Relaxed structures from a DFT study of H2O2 adsorbed on bare C54-TiSi2(001)

They can include metastable forms and reference structures, such as a clean host or a free molecule. Learned potentials proposed many of the starting structures, and made any amorphous part.

A slab (H2O2Si64Ti32), relaxed in r2SCAN+rVV10 with the first 48 atoms held:
100
Lattice="12.5473 0 0 -1.763 12.492 0 0 0 23" pbc="T T F"
Si 4.962 0.254 5
Ti 2.242 0.781 5
Si 12.07 1.307 5
Si 9.447 1.816 5
Ti 6.727 2.342 5
Si 4.008 2.869 5
Si 1.384 3.377 5
Ti 11.212 3.904 5
Si 8.493 4.43 5
Si 5.869 4.939 5
Ti 3.15 5.465 5
Si 0.43 5.992 5
Si 10.354 6.5 5
Ti 7.635 7.027 5
Si 4.915 7.553 5
Si 2.292 8.062 5
Ti -0.428 8.588 5
Si 9.4 9.115 5
Si 6.776 9.623 5
Ti 4.057 10.15 5
Si 1.337 10.676 5
Si -1.286 11.184 5
Ti 8.542 11.711 5
Si 5.822 12.238 5
Ti 0 0 7.127
Si 9.828 0.527 7.127
Si 7.204 1.035 7.127
Ti 4.485 1.562 7.127
Si 1.765 2.088 7.127
Si 11.689 2.596 7.127
Ti 8.97 3.123 7.127
Si 6.25 3.65 7.127
Si 3.627 4.158 7.127
Ti 0.907 4.684 7.127
Si 10.735 5.211 7.127
Si 8.112 5.719 7.127
Ti 5.392 6.246 7.127
Si 2.673 6.773 7.127
Si 0.049 7.281 7.127
Ti 9.877 7.808 7.127
Si 7.157 8.334 7.127
Si 4.534 8.842 7.127
Ti 1.815 9.369 7.127
Si -0.905 9.896 7.127
Si 9.019 10.404 7.127
Ti 6.299 10.931 7.127
Si 3.58 11.457 7.127
Si 0.956 11.965 7.127
Ti 6.271 0 9.246
Ti 2.698 3.125 9.245
Ti 11.663 6.244 9.247
Si 3.541 0.578 9.291
Si 0.899 1.071 9.256
Ti 10.757 1.561 9.346
Si 8.062 2.051 9.26
Si 5.432 2.545 9.29
Si -0.037 3.7 9.283
Si 9.877 4.191 9.264
Ti 7.18 4.683 9.348
Si 4.486 5.173 9.26
Si 1.85 5.667 9.287
Si 8.932 6.824 9.29
Si 6.299 7.311 9.259
Si 0.899 8.306 9.26
Si 10.814 8.805 9.328
Ti 8.087 9.371 9.253
Si 5.352 9.951 9.288
Si 2.719 10.44 9.262
Ti 0.028 10.933 9.344
Si 9.877 11.41 9.271
Si 7.251 11.911 9.291
Ti 3.6 7.808 9.351
Si 11.315 0.064 11.383
Ti 8.61 0.736 11.392
Ti 0.371 2.391 11.389
Si 10.224 3.078 11.398
Si 7.71 3.159 11.392
Ti 5.022 3.85 11.39
Si -0.436 5.021 11.444
Ti 9.348 5.52 11.39
Si 6.645 6.203 11.393
Si 4.132 6.277 11.392
Ti 1.452 6.983 11.385
Ti 5.729 8.623 11.381
Si 3.055 9.329 11.394
Si 0.536 9.412 11.386
Ti 2.195 11.764 11.389
Si -0.464 12.477 11.373
Si 5.87 1.179 11.468
Si 3.109 1.952 11.47
Si 2.274 4.314 11.46
Si 11.288 7.367 11.493
Si 8.471 8.173 11.463
Ti 10.397 10.107 11.491
Si 7.607 10.55 11.463
Si 4.948 11.306 11.461
O 10.684 9.922 13.606
H 11.051 9.046 13.812
H 8.792 9.71 13.824
O 9.48 9.956 14.484

A slab (H2O2Si64Ti32), relaxed in r2SCAN+rVV10 with the first 48 atoms held:
100
Lattice="12.5473 0 0 -1.763 12.492 0 0 0 23" pbc="T T F"
Si 4.962 0.254 5
Ti 2.242 0.781 5
Si 12.07 1.307 5
Si 9.447 1.816 5
Ti 6.727 2.342 5
Si 4.008 2.869 5
Si 1.384 3.377 5
Ti 11.212 3.904 5
Si 8.493 4.43 5
Si 5.869 4.939 5
Ti 3.15 5.465 5
Si 0.43 5.992 5
Si 10.354 6.5 5
Ti 7.635 7.027 5
Si 4.915 7.553 5
Si 2.292 8.062 5
Ti -0.428 8.588 5
Si 9.4 9.115 5
Si 6.776 9.623 5
Ti 4.057 10.15 5
Si 1.337 10.676 5
Si -1.286 11.184 5
Ti 8.542 11.711 5
Si 5.822 12.238 5
Ti 0 0 7.127
Si 9.828 0.527 7.127
Si 7.204 1.035 7.127
Ti 4.485 1.562 7.127
Si 1.765 2.088 7.127
Si 11.689 2.596 7.127
Ti 8.97 3.123 7.127
Si 6.25 3.65 7.127
Si 3.627 4.158 7.127
Ti 0.907 4.684 7.127
Si 10.735 5.211 7.127
Si 8.112 5.719 7.127
Ti 5.392 6.246 7.127
Si 2.673 6.773 7.127
Si 0.049 7.281 7.127
Ti 9.877 7.808 7.127
Si 7.157 8.334 7.127
Si 4.534 8.842 7.127
Ti 1.815 9.369 7.127
Si -0.905 9.896 7.127
Si 9.019 10.404 7.127
Ti 6.299 10.931 7.127
Si 3.58 11.457 7.127
Si 0.956 11.965 7.127
Ti 6.274 0.001 9.247
Ti 2.693 3.125 9.246
Ti 8.085 9.369 9.246
Si 3.538 0.58 9.29
Si 0.91 1.067 9.264
Ti 10.76 1.56 9.35
Si 8.063 2.05 9.261
Si 5.428 2.546 9.292
Si -0.036 3.702 9.293
Si 9.877 4.188 9.26
Ti 7.18 4.683 9.348
Si 4.477 5.177 9.255
Si 1.849 5.679 9.312
Ti -0.881 6.248 9.252
Si 8.932 6.826 9.288
Si 6.296 7.316 9.261
Ti 3.605 7.807 9.348
Si 0.908 8.289 9.277
Si 10.823 8.793 9.289
Si 5.353 9.948 9.29
Si 2.72 10.44 9.261
Ti 0.025 10.936 9.331
Si 9.877 11.42 9.262
Si 7.244 11.914 9.29
Si 11.292 0.035 11.393
Ti 8.603 0.729 11.391
Ti 0.37 2.385 11.391
Si 10.221 3.081 11.396
Si 7.703 3.155 11.392
Ti 5.018 3.86 11.392
Ti 9.313 5.502 11.383
Si 6.661 6.211 11.395
Si 4.151 6.289 11.369
Ti 5.764 8.637 11.388
Si 3.081 9.332 11.391
Si 0.553 9.467 11.378
Ti 10.419 10.099 11.398
Ti 2.186 11.762 11.396
Si -0.501 12.433 11.393
Si 5.853 1.185 11.468
Si 3.125 1.928 11.454
Si 2.273 4.305 11.464
Si -0.499 5.047 11.469
Ti 1.421 6.989 11.484
Si 11.194 7.424 11.454
Si 8.506 8.189 11.468
Si 7.68 10.553 11.467
Si 4.926 11.313 11.468
O 1.568 7.189 13.625
H -0.046 6.192 13.827
H 1.396 8.111 13.877
O 0.618 6.46 14.502

A slab (H2O2Si64Ti32), relaxed in r2SCAN+rVV10 with the first 48 atoms held:
100
Lattice="12.5473 0 0 -1.763 12.492 0 0 0 23" pbc="T T F"
Si 4.962 0.254 5
Ti 2.242 0.781 5
Si 12.07 1.307 5
Si 9.447 1.816 5
Ti 6.727 2.342 5
Si 4.008 2.869 5
Si 1.384 3.377 5
Ti 11.212 3.904 5
Si 8.493 4.43 5
Si 5.869 4.939 5
Ti 3.15 5.465 5
Si 0.43 5.992 5
Si 10.354 6.5 5
Ti 7.635 7.027 5
Si 4.915 7.553 5
Si 2.292 8.062 5
Ti -0.428 8.588 5
Si 9.4 9.115 5
Si 6.776 9.623 5
Ti 4.057 10.15 5
Si 1.337 10.676 5
Si -1.286 11.184 5
Ti 8.542 11.711 5
Si 5.822 12.238 5
Ti 0 0 7.127
Si 9.828 0.527 7.127
Si 7.204 1.035 7.127
Ti 4.485 1.562 7.127
Si 1.765 2.088 7.127
Si 11.689 2.596 7.127
Ti 8.97 3.123 7.127
Si 6.25 3.65 7.127
Si 3.627 4.158 7.127
Ti 0.907 4.684 7.127
Si 10.735 5.211 7.127
Si 8.112 5.719 7.127
Ti 5.392 6.246 7.127
Si 2.673 6.773 7.127
Si 0.049 7.281 7.127
Ti 9.877 7.808 7.127
Si 7.157 8.334 7.127
Si 4.534 8.842 7.127
Ti 1.815 9.369 7.127
Si -0.905 9.896 7.127
Si 9.019 10.404 7.127
Ti 6.299 10.931 7.127
Si 3.58 11.457 7.127
Si 0.956 11.965 7.127
Ti 6.272 -0.001 9.247
Ti 2.699 3.123 9.246
Ti 8.091 9.367 9.246
Si 3.539 0.579 9.29
Si 0.908 1.072 9.262
Ti 10.759 1.556 9.331
Si 8.064 2.051 9.26
Si 5.431 2.545 9.29
Si -0.039 3.699 9.288
Si 9.876 4.203 9.278
Ti 7.179 4.685 9.35
Si 4.489 5.176 9.261
Si 1.852 5.666 9.287
Ti -0.882 6.244 9.252
Si 8.934 6.813 9.312
Si 6.306 7.316 9.255
Ti 3.603 7.809 9.348
Si 0.907 8.305 9.26
Si 10.82 8.789 9.295
Si 5.356 9.947 9.292
Si 2.721 10.442 9.261
Ti 0.024 10.932 9.349
Si 9.874 11.425 9.263
Si 7.246 11.912 9.29
Si 11.286 0.059 11.392
Ti 8.598 0.729 11.396
Ti 0.365 2.393 11.397
Si 10.229 3.023 11.38
Si 7.703 3.157 11.389
Ti 5.02 3.855 11.387
Si 6.632 6.205 11.368
Si 4.122 6.281 11.395
Ti 1.472 6.991 11.382
Ti 5.764 8.633 11.392
Si 3.079 9.338 11.392
Si 0.561 9.411 11.395
Ti 10.414 10.108 11.392
Ti 2.181 11.763 11.391
Si -0.507 12.457 11.393
Si 5.858 1.178 11.469
Si 3.103 1.94 11.467
Si 2.278 4.303 11.468
Si -0.406 5.065 11.45
Ti 9.365 5.503 11.482
Si 11.289 7.441 11.473
Si 8.508 8.189 11.465
Si 7.658 10.563 11.454
Si 4.931 11.307 11.468
O 9.221 5.293 13.622
H 10.766 6.39 13.833
H 9.454 4.386 13.878
O 10.108 6.09 14.502

A slab (H2O2Si64Ti32), relaxed in r2SCAN+rVV10 with the first 48 atoms held:
100
Lattice="12.5473 0 0 -1.763 12.492 0 0 0 23" pbc="T T F"
Si 4.962 0.254 5
Ti 2.242 0.781 5
Si 12.07 1.307 5
Si 9.447 1.816 5
Ti 6.727 2.342 5
Si 4.008 2.869 5
Si 1.384 3.377 5
Ti 11.212 3.904 5
Si 8.493 4.43 5
Si 5.869 4.939 5
Ti 3.15 5.465 5
Si 0.43 5.992 5
Si 10.354 6.5 5
Ti 7.635 7.027 5
Si 4.915 7.553 5
Si 2.292 8.062 5
Ti -0.428 8.588 5
Si 9.4 9.115 5
Si 6.776 9.623 5
Ti 4.057 10.15 5
Si 1.337 10.676 5
Si -1.286 11.184 5
Ti 8.542 11.711 5
Si 5.822 12.238 5
Ti 0 0 7.127
Si 9.828 0.527 7.127
Si 7.204 1.035 7.127
Ti 4.485 1.562 7.127
Si 1.765 2.088 7.127
Si 11.689 2.596 7.127
Ti 8.97 3.123 7.127
Si 6.25 3.65 7.127
Si 3.627 4.158 7.127
Ti 0.907 4.684 7.127
Si 10.735 5.211 7.127
Si 8.112 5.719 7.127
Ti 5.392 6.246 7.127
Si 2.673 6.773 7.127
Si 0.049 7.281 7.127
Ti 9.877 7.808 7.127
Si 7.157 8.334 7.127
Si 4.534 8.842 7.127
Ti 1.815 9.369 7.127
Si -0.905 9.896 7.127
Si 9.019 10.404 7.127
Ti 6.299 10.931 7.127
Si 3.58 11.457 7.127
Si 0.956 11.965 7.127
Si 3.561 0.507 9.237
Si 9.883 4.189 9.249
Si 1.815 5.735 9.247
Ti 11.657 6.255 9.238
Ti 8.079 9.368 9.244
Si 9.889 11.41 9.247
Ti 4.535 12.48 9.245
Si 0.916 1.071 9.313
Si 8.08 2.054 9.257
Si 5.428 2.521 9.271
Si 4.48 5.21 9.265
Si 8.928 6.823 9.288
Si 6.303 7.324 9.26
Ti 3.602 7.805 9.326
Si 0.879 8.34 9.253
Si 10.81 8.807 9.284
Si 5.353 9.93 9.291
Si 2.749 10.418 9.256
Ti 0.02 10.93 9.301
Si 7.25 11.912 9.293
Ti 10.765 1.569 9.363
Ti 2.717 3.132 9.355
Si -0.011 3.684 9.379
Ti 7.169 4.683 9.355
Si 3.305 1.656 11.309
Ti 5.028 3.854 11.323
Ti 8.578 0.733 11.386
Si 10.24 3.107 11.356
Si 7.698 3.159 11.386
Ti 9.353 5.512 11.385
Si 6.634 6.212 11.394
Si 4.099 6.308 11.43
Ti 1.38 7.035 11.357
Si 11.196 7.497 11.404
Ti 5.766 8.633 11.404
Si 3.067 9.251 11.366
Si 0.529 9.511 11.37
Ti 10.392 10.104 11.409
Ti 2.229 11.699 11.401
Si -0.502 12.336 11.399
Si 9.458 12.479 11.352
Si 5.868 1.183 11.472
Si 2.209 4.586 11.472
Si -0.457 5.126 11.469
Si 8.518 8.167 11.454
Si 7.649 10.543 11.466
Si 4.927 11.306 11.463
Ti 0.416 2.316 11.688
O 1.985 3.608 12.878
O -0.086 2.193 13.485
H 1.439 3.951 13.6
H 11.765 1.641 13.847

A slab (H2O2Si64Ti32), relaxed in r2SCAN+rVV10 with the first 48 atoms held:
100
Lattice="12.5473 0 0 -1.763 12.492 0 0 0 23" pbc="T T F"
Si 4.962 0.254 5
Ti 2.242 0.781 5
Si 12.07 1.307 5
Si 9.447 1.816 5
Ti 6.727 2.342 5
Si 4.008 2.869 5
Si 1.384 3.377 5
Ti 11.212 3.904 5
Si 8.493 4.43 5
Si 5.869 4.939 5
Ti 3.15 5.465 5
Si 0.43 5.992 5
Si 10.354 6.5 5
Ti 7.635 7.027 5
Si 4.915 7.553 5
Si 2.292 8.062 5
Ti -0.428 8.588 5
Si 9.4 9.115 5
Si 6.776 9.623 5
Ti 4.057 10.15 5
Si 1.337 10.676 5
Si -1.286 11.184 5
Ti 8.542 11.711 5
Si 5.822 12.238 5
Ti 0 0 7.127
Si 9.828 0.527 7.127
Si 7.204 1.035 7.127
Ti 4.485 1.562 7.127
Si 1.765 2.088 7.127
Si 11.689 2.596 7.127
Ti 8.97 3.123 7.127
Si 6.25 3.65 7.127
Si 3.627 4.158 7.127
Ti 0.907 4.684 7.127
Si 10.735 5.211 7.127
Si 8.112 5.719 7.127
Ti 5.392 6.246 7.127
Si 2.673 6.773 7.127
Si 0.049 7.281 7.127
Ti 9.877 7.808 7.127
Si 7.157 8.334 7.127
Si 4.534 8.842 7.127
Ti 1.815 9.369 7.127
Si -0.905 9.896 7.127
Si 9.019 10.404 7.127
Ti 6.299 10.931 7.127
Si 3.58 11.457 7.127
Si 0.956 11.965 7.127
Si 0.777 1.101 9.199
Si 9.874 4.192 9.248
Ti 11.656 6.253 9.233
Ti 3.616 7.809 9.247
Si 0.881 8.327 9.25
Si 7.251 11.936 9.239
Si 3.698 0.446 9.252
Ti 10.743 1.552 9.334
Si 8.02 2.112 9.252
Si -0.043 3.738 9.265
Ti 7.157 4.696 9.294
Si 4.447 5.25 9.302
Si 1.854 5.71 9.252
Si 8.942 6.755 9.261
Si 6.334 7.284 9.269
Si 10.848 8.8 9.292
Ti 8.123 9.35 9.315
Si 5.393 9.881 9.255
Si 2.76 10.343 9.31
Si 9.884 11.428 9.305
Ti 4.54 12.467 9.307
Si 5.326 2.624 9.363
Ti 2.68 3.111 9.35
Ti 0.032 10.944 9.38
Si 2.2 0.874 11.026
Ti 8.633 0.81 11.318
Si 10.203 3.012 11.342
Si 2.075 4.514 11.347
Si 5.169 11.078 11.346
Si 6.068 1.425 11.353
Ti 0.255 2.449 11.369
Si 7.734 3.304 11.386
Si -0.45 5.071 11.443
Ti 9.391 5.446 11.414
Si 6.649 6.118 11.393
Si 4.083 6.588 11.42
Ti 1.423 7.009 11.393
Si 8.611 7.9 11.377
Ti 5.909 8.621 11.399
Si 0.724 9.441 11.401
Ti 10.323 10.031 11.427
Si 7.726 10.871 11.372
Si 11.487 0.078 11.457
Ti 4.965 4.021 11.54
Si 11.267 7.428 11.456
Si 3.235 9.051 11.463
Ti 2.358 11.673 11.462
Si -0.213 11.396 12.187
O 5.021 0.808 12.586
H 4.601 1.571 13.059
O 4.58 3.34 13.265
H 4.03 3.743 13.941

A slab (H2O2Si64Ti32), relaxed in r2SCAN+rVV10 with the first 48 atoms held:
100
Lattice="12.5473 0 0 -1.763 12.492 0 0 0 23" pbc="T T F"
Si 4.962 0.254 5
Ti 2.242 0.781 5
Si 12.07 1.307 5
Si 9.447 1.816 5
Ti 6.727 2.342 5
Si 4.008 2.869 5
Si 1.384 3.377 5
Ti 11.212 3.904 5
Si 8.493 4.43 5
Si 5.869 4.939 5
Ti 3.15 5.465 5
Si 0.43 5.992 5
Si 10.354 6.5 5
Ti 7.635 7.027 5
Si 4.915 7.553 5
Si 2.292 8.062 5
Ti -0.428 8.588 5
Si 9.4 9.115 5
Si 6.776 9.623 5
Ti 4.057 10.15 5
Si 1.337 10.676 5
Si -1.286 11.184 5
Ti 8.542 11.711 5
Si 5.822 12.238 5
Ti 0 0 7.127
Si 9.828 0.527 7.127
Si 7.204 1.035 7.127
Ti 4.485 1.562 7.127
Si 1.765 2.088 7.127
Si 11.689 2.596 7.127
Ti 8.97 3.123 7.127
Si 6.25 3.65 7.127
Si 3.627 4.158 7.127
Ti 0.907 4.684 7.127
Si 10.735 5.211 7.127
Si 8.112 5.719 7.127
Ti 5.392 6.246 7.127
Si 2.673 6.773 7.127
Si 0.049 7.281 7.127
Ti 9.877 7.808 7.127
Si 7.157 8.334 7.127
Si 4.534 8.842 7.127
Ti 1.815 9.369 7.127
Si -0.905 9.896 7.127
Si 9.019 10.404 7.127
Ti 6.299 10.931 7.127
Si 3.58 11.457 7.127
Si 0.956 11.965 7.127
Si 3.58 0.493 9.248
Si 0.129 3.584 9.199
Si 4.441 5.241 9.239
Si 10.81 8.85 9.25
Ti 8.075 9.368 9.246
Ti 0.035 10.924 9.233
Si 0.95 0.947 9.265
Si 5.434 2.573 9.252
Ti 2.711 3.133 9.334
Si 9.756 4.239 9.252
Ti 7.151 4.71 9.307
Si 1.807 5.749 9.305
Si 8.931 6.834 9.31
Si 6.298 7.296 9.255
Ti 3.569 7.827 9.316
Si 0.844 8.377 9.292
Si 5.357 9.893 9.269
Si 2.749 10.423 9.261
Si 9.837 11.467 9.252
Si 7.243 11.927 9.302
Ti 4.534 12.481 9.293
Ti 10.774 1.573 9.35
Si 8.128 2.061 9.362
Ti 11.659 6.233 9.38
Si 11.254 3.81 11.027
Si 11.378 0.171 11.347
Si 3.252 1.673 11.342
Ti 4.822 3.874 11.318
Si 6.522 6.1 11.346
Si 5.721 1.38 11.386
Ti 0.652 2.236 11.37
Si 7.387 3.259 11.353
Si 3.966 6.306 11.372
Ti 1.369 7.146 11.427
Si 10.966 7.735 11.401
Ti 5.781 8.556 11.399
Si 3.08 9.277 11.377
Ti 10.268 10.168 11.393
Si 7.608 10.588 11.42
Si 5.041 11.059 11.394
Ti 2.3 11.731 11.414
Si -0.407 12.106 11.443
Ti 8.489 0.664 11.54
Si 1.967 4.606 11.457
Ti 9.333 5.503 11.462
Si 8.455 8.126 11.463
Si 0.425 9.748 11.456
Si -0.643 5.781 12.186
O 8.435 3.876 12.586
H 8.854 3.113 13.059
O 8.874 1.343 13.265
H 9.42 0.936 13.942

A slab (H2O2Si64Ti32), relaxed in rev-vdW-DF2 with the first 48 atoms held:
100
Lattice="12.6175 0 0 -1.7729 12.5619 0 0 0 23.1288" pbc="T T F"
Si 4.99 0.255 5.028
Ti 2.255 0.785 5.028
Si 12.138 1.314 5.028
Si 9.5 1.826 5.028
Ti 6.765 2.355 5.028
Si 4.03 2.885 5.028
Si 1.392 3.396 5.028
Ti 11.275 3.926 5.028
Si 8.541 4.455 5.028
Si 5.902 4.967 5.028
Ti 3.168 5.496 5.028
Si 0.432 6.026 5.028
Si 10.412 6.536 5.028
Ti 7.678 7.066 5.028
Si 4.942 7.595 5.028
Si 2.305 8.107 5.028
Ti -0.43 8.636 5.028
Si 9.453 9.166 5.028
Si 6.814 9.677 5.028
Ti 4.08 10.207 5.028
Si 1.344 10.736 5.028
Si -1.293 11.247 5.028
Ti 8.59 11.777 5.028
Si 5.855 12.306 5.028
Ti 0 0 7.167
Si 9.883 0.53 7.167
Si 7.244 1.041 7.167
Ti 4.51 1.571 7.167
Si 1.775 2.1 7.167
Si 11.755 2.611 7.167
Ti 9.02 3.141 7.167
Si 6.285 3.67 7.167
Si 3.647 4.181 7.167
Ti 0.912 4.71 7.167
Si 10.795 5.24 7.167
Si 8.157 5.751 7.167
Ti 5.422 6.281 7.167
Si 2.688 6.811 7.167
Si 0.049 7.322 7.167
Ti 9.932 7.852 7.167
Si 7.197 8.381 7.167
Si 4.559 8.892 7.167
Ti 1.825 9.421 7.167
Si -0.91 9.951 7.167
Si 9.069 10.462 7.167
Ti 6.334 10.992 7.167
Si 3.6 11.521 7.167
Si 0.961 12.032 7.167
Ti 6.292 0.016 9.291
Si 3.559 0.577 9.33
Si 0.897 1.073 9.29
Si 8.088 2.094 9.309
Si 5.449 2.582 9.335
Ti 2.713 3.143 9.296
Si -0.026 3.703 9.34
Si 9.943 4.186 9.312
Si 4.509 5.21 9.308
Si 1.858 5.701 9.339
Ti -0.885 6.275 9.292
Si 9.011 6.81 9.299
Si 6.337 7.332 9.313
Si 0.897 8.348 9.307
Si 5.396 10.013 9.331
Si 2.744 10.478 9.324
Si 7.275 12.036 9.306
Ti 10.819 1.568 9.351
Ti 7.213 4.713 9.373
Ti 3.626 7.864 9.397
Si 10.894 8.871 9.411
Ti 8.12 9.43 9.382
Ti 0.047 10.979 9.418
Si 9.941 11.481 9.365
Ti 8.597 0.8 11.449
Si 10.328 3.006 11.44
Si 7.756 3.275 11.442
Ti 5.026 3.895 11.45
Ti 9.456 5.499 11.437
Si 4.113 6.343 11.45
Ti 1.418 7.031 11.435
Si 8.7 7.967 11.408
Ti 5.8 8.666 11.413
Si 7.448 10.842 11.43
Ti 2.246 11.842 11.431
Si -0.514 12.508 11.379
Si 11.277 0.132 11.458
Si 5.883 1.24 11.504
Si 3.16 1.919 11.509
Ti 0.389 2.369 11.454
Si 2.243 4.327 11.531
Si -0.419 5.028 11.485
Si 6.672 6.187 11.464
Si 11.352 7.47 11.521
Si 3.096 9.334 11.499
Si 4.907 11.367 11.526
Si 0.604 9.512 11.555
Ti 10.386 10.207 11.74
O -0.194 10.169 12.966
O 9.863 10.043 13.532
H -0.409 9.573 13.713
H 8.969 9.992 13.906

A slab (H2O2Si64Ti32), relaxed in vdW-DF2 with the first 48 atoms held:
100
Lattice="12.8861 0 0 -1.8106 12.8293 0 0 0 23.621" pbc="T T F"
Si 5.096 0.261 5.135
Ti 2.303 0.802 5.135
Si 12.396 1.342 5.135
Si 9.702 1.865 5.135
Ti 6.909 2.405 5.135
Si 4.116 2.946 5.135
Si 1.421 3.468 5.135
Ti 11.515 4.009 5.135
Si 8.722 4.55 5.135
Si 6.028 5.072 5.135
Ti 3.235 5.613 5.135
Si 0.442 6.154 5.135
Si 10.634 6.676 5.135
Ti 7.841 7.217 5.135
Si 5.048 7.757 5.135
Si 2.354 8.28 5.135
Ti -0.44 8.82 5.135
Si 9.654 9.361 5.135
Si 6.959 9.883 5.135
Ti 4.166 10.424 5.135
Si 1.373 10.964 5.135
Si -1.321 11.486 5.135
Ti 8.773 12.027 5.135
Si 5.979 12.568 5.135
Ti 0 0 7.319
Si 10.093 0.541 7.319
Si 7.399 1.063 7.319
Ti 4.606 1.604 7.319
Si 1.813 2.144 7.319
Si 12.005 2.666 7.319
Ti 9.212 3.207 7.319
Si 6.419 3.749 7.319
Si 3.725 4.27 7.319
Ti 0.931 4.811 7.319
Si 11.025 5.352 7.319
Si 8.331 5.873 7.319
Ti 5.538 6.415 7.319
Si 2.745 6.956 7.319
Si 0.05 7.478 7.319
Ti 10.144 8.019 7.319
Si 7.35 8.559 7.319
Si 4.656 9.081 7.319
Ti 1.864 9.622 7.319
Si -0.929 10.163 7.319
Si 9.262 10.685 7.319
Ti 6.469 11.226 7.319
Si 3.677 11.766 7.319
Si 0.982 12.288 7.319
Si 2.909 10.659 9.4
Si 3.83 0.465 9.477
Si 0.898 1.041 9.461
Si 8.376 2.143 9.477
Si 5.404 2.732 9.482
Si -0.026 3.795 9.483
Ti 7.332 4.833 9.536
Si 4.505 5.443 9.487
Si 1.899 5.812 9.502
Ti 11.963 6.398 9.539
Si 9.244 6.964 9.502
Si 6.451 7.457 9.517
Ti 3.677 8.054 9.545
Ti 8.312 9.619 9.534
Si 5.501 10.228 9.514
Ti 0.13 11.198 9.502
Si 7.413 12.283 9.455
Ti 6.473 0.056 9.594
Ti 11.091 1.569 9.558
Ti 2.763 3.17 9.573
Si 10.11 4.227 9.56
Si 0.792 8.535 9.588
Si 11.132 9.129 9.573
Si 10.261 11.691 9.605
Si 2.335 0.556 11.4
Si 6.866 2.499 11.358
Ti 8.865 0.836 11.627
Ti 0.376 2.359 11.575
Ti 4.928 4.156 11.617
Ti 1.404 7.087 11.647
Si 8.808 8.069 11.601
Ti 6.016 8.89 11.579
Si 7.961 11.275 11.579
Ti 2.601 11.852 11.551
Si 11.894 0.05 11.738
Si 10.4 3.047 11.72
Si 1.958 4.554 11.737
Si -0.542 4.791 11.726
Ti 9.692 5.619 11.661
Si 6.917 6.311 11.672
Si 4.348 6.74 11.797
Si 1.026 9.757 11.761
Si 5.531 11.435 11.78
Ti 10.363 10.248 12.006
Si 3.32 8.86 12.23
Si 11.766 6.991 12.254
Si 2.986 2.62 12.513
Si 6.337 0.512 12.644
O -0.45 10.165 12.701
H -0.556 9.82 13.609
O 10.118 10.002 13.877
H 9.339 9.912 14.44

A slab (H2O2Si64Ti32), relaxed in optB88-vdW with the first 48 atoms held:
100
Lattice="12.6778 0 0 -1.7814 12.6219 0 0 0 23.2392" pbc="T T F"
Si 5.014 0.257 5.052
Ti 2.265 0.789 5.052
Si 12.195 1.321 5.052
Si 9.545 1.835 5.052
Ti 6.797 2.366 5.052
Si 4.05 2.899 5.052
Si 1.398 3.412 5.052
Ti 11.329 3.945 5.052
Si 8.581 4.476 5.052
Si 5.93 4.99 5.052
Ti 3.183 5.522 5.052
Si 0.434 6.054 5.052
Si 10.462 6.568 5.052
Ti 7.714 7.1 5.052
Si 4.966 7.632 5.052
Si 2.316 8.146 5.052
Ti -0.433 8.677 5.052
Si 9.498 9.21 5.052
Si 6.847 9.723 5.052
Ti 4.099 10.256 5.052
Si 1.351 10.787 5.052
Si -1.299 11.3 5.052
Ti 8.631 11.833 5.052
Si 5.883 12.365 5.052
Ti 0 0 7.201
Si 9.93 0.532 7.201
Si 7.279 1.046 7.201
Ti 4.532 1.578 7.201
Si 1.783 2.11 7.201
Si 11.811 2.623 7.201
Ti 9.063 3.156 7.201
Si 6.315 3.688 7.201
Si 3.665 4.201 7.201
Ti 0.916 4.733 7.201
Si 10.847 5.265 7.201
Si 8.196 5.779 7.201
Ti 5.448 6.311 7.201
Si 2.701 6.843 7.201
Si 0.049 7.357 7.201
Ti 9.98 7.889 7.201
Si 7.231 8.421 7.201
Si 4.581 8.934 7.201
Ti 1.834 9.466 7.201
Si -0.914 9.999 7.201
Si 9.113 10.512 7.201
Ti 6.364 11.045 7.201
Si 3.617 11.576 7.201
Si 0.966 12.089 7.201
Ti 6.32 0.023 9.319
Si 8.124 2.12 9.345
Ti 2.724 3.154 9.338
Si 10 4.198 9.349
Ti -0.874 6.297 9.329
Si 9.072 6.82 9.313
Si 7.284 12.11 9.322
Si 3.575 0.587 9.377
Si 0.913 1.062 9.356
Ti 10.873 1.573 9.409
Si 5.463 2.597 9.378
Si -0.025 3.723 9.388
Ti 7.248 4.732 9.416
Si 4.521 5.248 9.357
Si 1.871 5.724 9.387
Si 6.363 7.375 9.364
Ti 3.635 7.896 9.417
Si 0.916 8.393 9.354
Si 10.932 8.892 9.409
Si 5.413 10.06 9.422
Si 2.746 10.529 9.36
Ti 0.038 11.035 9.443
Si 9.993 11.529 9.386
Ti 8.162 9.483 9.458
Ti 8.633 0.779 11.442
Si 8.789 7.962 11.385
Si 11.34 0.082 11.503
Si 5.883 1.273 11.541
Ti 0.375 2.378 11.492
Si 10.348 3.034 11.495
Si 7.792 3.271 11.501
Ti 5.05 3.934 11.485
Ti 9.505 5.517 11.471
Si 6.724 6.22 11.509
Si 4.164 6.424 11.5
Ti 1.439 7.052 11.487
Si 3.218 9.42 11.51
Si 0.621 9.529 11.494
Ti 2.234 11.877 11.473
Si -0.523 12.549 11.498
Si 3.166 1.937 11.58
Si 2.271 4.302 11.608
Si -0.423 5.075 11.555
Si 11.397 7.498 11.566
Ti 5.937 8.701 11.556
Si 7.565 10.895 11.6
Si 4.986 11.529 11.559
Ti 10.462 10.206 11.686
O 7.062 9.89 13.03
H 7.839 9.518 13.497
O 10.177 10.098 13.529
H 10.344 10.715 14.256
